Relaxed surfaces of YI2 (P-3m1)

Miller indices refer to the conventional cell with roughly a = 4.1 Å, c = 7.4 Å. A slab's termination, or an adsorbate's site, needn't be the most stable one. Unless it was free, the lattice is the bulk crystal's, which may come from another functional.

A (0001) slab (4 I and 2 Y atoms), relaxed in r2SCAN+rVV10:
6
Lattice="4.1184 0 0 -2.0592 3.5667 0 0 0 26.4848" pbc="T T F"
I 2.059 1.189 7.635
Y 0 0 9.585
I 0 2.378 11.528
I 2.059 1.189 14.957
Y 0 0 16.899
I 0 2.378 18.85

A (01-13) slab (16 I and 8 Y atoms), relaxed in r2SCAN+rVV10 with the first 10 atoms held:
24
Lattice="4.1184 0 0 -2.0592 12.9514 0 0 0 31.239" pbc="T T F"
Y 0 5.893 12.605
I 2.059 3.816 13.541
I 0 10.917 13.679
Y 2.059 8.84 14.615
I 0 6.763 15.551
I 0 0.913 15.688
Y 0 11.787 16.624
I 2.059 9.709 17.56
I 2.059 3.859 17.698
Y 0 1.782 18.634
I 2.059 1.949 7.548
Y 0 0.158 8.915
I 0 10.884 8.974
I 0 4.933 9.704
Y 2.059 2.781 10.568
I 2.059 7.972 11.661
I 0 0.844 11.778
I 0 6.831 19.461
I 0 12.655 19.578
Y 2.059 4.895 20.671
I 0 2.742 21.535
Y 0 7.517 22.324
I 2.059 9.743 22.265
I 2.059 5.727 23.691

A (10-13) slab (16 I and 8 Y atoms), relaxed in r2SCAN+rVV10 with the first 12 atoms held:
24
Lattice="4.1184 0 0 2.0592 12.9514 0 0 0 33.9184" pbc="T T F"
I 4.118 5.163 13.679
Y 4.118 8.223 13.945
I 4.118 11.283 14.211
I 2.059 2.217 15.688
Y 2.059 5.276 15.954
I 2.059 8.336 16.221
I 2.059 12.221 17.698
Y 4.118 2.33 17.964
I 4.118 5.389 18.23
I 4.118 9.275 19.707
Y 4.118 12.334 19.974
I 2.059 2.443 20.24
I 4.118 1.847 8.131
I 4.118 10.885 9.592
Y 2.059 0.852 10.101
I 2.059 8.118 11.685
Y 2.059 11.243 11.881
I 4.118 1.375 12.279
I 2.059 6.231 21.639
Y 2.059 9.314 22.037
I 2.059 12.439 22.233
Y 4.118 6.754 23.818
I 4.118 9.673 24.327
I 2.059 5.759 25.787
